Relaxed structures: P4/nmm BiOBr(001) on P63/mmc MoSe2(0001)

3 cells of BiOBr(001) on 5 of MoSe2(0001), with [110] along [1-100]; the film is strained by +3.3% and −0.6% in the plane and −1.3% along its normal. The learned potential PET-MAD placed the film on the substrate, for up to three pairs of terminations. DFT then relaxed up to 6 Å on each side of the interface, with the rest of the substrate held and the rest of the film rigid, and the same atoms of each slab alone.

The interface (18 Bi, 18 Br, 20 Mo, 18 O and 40 Se atoms), relaxed in r2SCAN+rVV10:
114
Lattice="0 5.733 0 -8.2749 -2.8665 0 0 0 61.44" pbc="T T F"
Se -6.615 -1.911 6.7
Se -8.27 0.955 6.7
Se -4.96 0.955 6.7
Se -1.65 0.955 6.7
Se -3.305 3.822 6.7
Mo -8.272 -0.956 8.354
Mo -4.962 -0.956 8.354
Mo -6.617 1.91 8.354
Mo -3.307 1.91 8.354
Mo -1.652 4.777 8.354
Se -6.617 -1.912 10.003
Se -8.273 0.954 10.003
Se -4.963 0.954 10.003
Se -1.653 0.954 10.003
Se -3.308 3.821 10.003
Se -4.965 -0.956 13.288
Se -6.62 1.911 13.288
Se -3.31 1.911 13.288
Se 0 1.911 13.288
Se -1.655 4.777 13.288
Mo -6.62 -1.911 14.947
Mo -4.965 0.956 14.947
Mo -1.655 0.956 14.947
Mo -3.31 3.822 14.947
Mo 0 3.822 14.947
Se -4.965 -0.956 16.607
Se -6.62 1.911 16.607
Se -3.31 1.911 16.607
Se 0 1.911 16.607
Se -1.655 4.777 16.607
Se -6.62 -1.911 19.851
Se -4.965 0.956 19.851
Se -1.655 0.956 19.851
Se -3.31 3.822 19.851
Se 0 3.822 19.851
Mo -4.965 -0.956 21.51
Mo -6.62 1.911 21.51
Mo -3.31 1.911 21.51
Mo 0 1.911 21.51
Mo -1.655 4.777 21.51
Se -6.62 -1.911 23.169
Se -4.965 0.956 23.169
Se -1.655 0.956 23.169
Se -3.31 3.822 23.169
Se 0 3.822 23.169
Se -8.262 -0.935 26.432
Se -4.958 -0.937 26.434
Se -6.609 1.928 26.435
Se -3.302 1.933 26.431
Se -1.645 4.8 26.431
Mo -6.611 -1.894 28.092
Mo -8.266 0.975 28.09
Mo -4.954 0.973 28.091
Mo -1.645 0.981 28.086
Mo -3.301 3.845 28.087
Se -8.265 -0.936 29.746
Se -4.957 -0.941 29.747
Se -6.609 1.922 29.746
Se -3.298 1.938 29.743
Se -1.647 4.808 29.741
Br -6.865 -2.325 33.121
Br -4.109 0.515 33.122
Br -1.349 3.358 33.121
Bi -6.865 0.51 34.67
Bi -1.349 0.523 34.671
Bi -4.108 3.383 34.67
O -8.245 -0.917 35.889
O -5.488 -0.915 35.89
O -2.73 -0.92 35.889
O -8.245 1.949 35.889
O -2.727 1.947 35.889
O -5.485 1.951 35.89
Bi -6.866 -2.355 37.113
Bi -4.107 0.516 37.113
Bi -1.349 3.386 37.112
Br -6.865 0.516 38.633
Br -1.349 0.516 38.633
Br -4.107 3.382 38.633
Br -6.867 -2.346 41.165
Br -4.109 0.52 41.165
Br -1.35 3.387 41.165
Bi -6.869 0.519 42.693
Bi -1.352 0.519 42.693
Bi -4.111 3.386 42.693
O -8.248 -0.914 43.919
O -5.489 -0.916 43.921
O -2.732 -0.914 43.919
O -8.247 1.951 43.921
O -5.49 1.953 43.919
O -2.73 1.951 43.921
Bi -6.864 -2.344 45.148
Bi -4.106 0.522 45.148
Bi -1.347 3.389 45.148
Br -6.865 0.516 46.674
Br -1.349 0.516 46.674
Br -4.107 3.382 46.674
Br -6.867 -2.346 49.206
Br -4.109 0.52 49.206
Br -1.35 3.387 49.206
Bi -6.871 0.525 50.725
Bi -1.354 0.525 50.725
Bi -4.113 3.392 50.725
O -8.251 -0.909 51.948
O -2.734 -0.909 51.948
O -5.492 1.957 51.948
O -5.49 -0.91 51.95
O -8.248 1.956 51.95
O -2.731 1.956 51.95
Bi -6.868 -2.341 53.169
Bi -4.11 0.526 53.169
Bi -1.352 3.392 53.169
Br -6.867 0.519 54.739
Br -1.35 0.519 54.739
Br -4.108 3.385 54.739

The strained slab of P4/nmm BiOBr(001) alone (18 Bi, 18 Br and 18 O atoms), relaxed in r2SCAN+rVV10:
54
Lattice="0 5.733 0 -8.2749 -2.8665 0 0 0 35.84" pbc="T T F"
Br -6.862 -2.35 7.102
Br -4.104 0.517 7.102
Br -1.345 3.383 7.102
Bi -6.863 0.522 8.668
Bi -1.347 0.522 8.668
Bi -4.105 3.388 8.668
O -8.243 -0.913 9.887
O -5.486 -0.914 9.889
O -2.727 -0.913 9.887
O -8.244 1.953 9.889
O -5.485 1.953 9.887
O -2.727 1.953 9.889
Bi -6.865 -2.344 11.111
Bi -4.107 0.523 11.111
Bi -1.348 3.389 11.111
Br -6.864 0.518 12.633
Br -1.347 0.518 12.633
Br -4.105 3.384 12.633
Br -6.865 -2.344 15.165
Br -4.107 0.523 15.165
Br -1.348 3.389 15.165
Bi -6.867 0.522 16.692
Bi -1.351 0.522 16.692
Bi -4.109 3.388 16.692
O -8.246 -0.911 17.919
O -5.487 -0.913 17.92
O -2.73 -0.911 17.919
O -8.245 1.953 17.92
O -5.488 1.955 17.919
O -2.728 1.953 17.92
Bi -6.862 -2.342 19.148
Bi -4.104 0.524 19.148
Bi -1.346 3.391 19.148
Br -6.864 0.518 20.674
Br -1.347 0.518 20.674
Br -4.105 3.384 20.674
Br -6.865 -2.344 23.205
Br -4.107 0.523 23.205
Br -1.348 3.389 23.205
Bi -6.869 0.528 24.725
Bi -1.353 0.528 24.725
Bi -4.111 3.394 24.725
O -8.249 -0.907 25.948
O -5.488 -0.908 25.95
O -2.732 -0.907 25.948
O -8.246 1.958 25.95
O -5.491 1.96 25.948
O -2.729 1.959 25.95
Bi -6.867 -2.338 27.168
Bi -4.108 0.528 27.168
Bi -1.35 3.395 27.168
Br -6.865 0.521 28.738
Br -1.348 0.521 28.738
Br -4.106 3.387 28.738
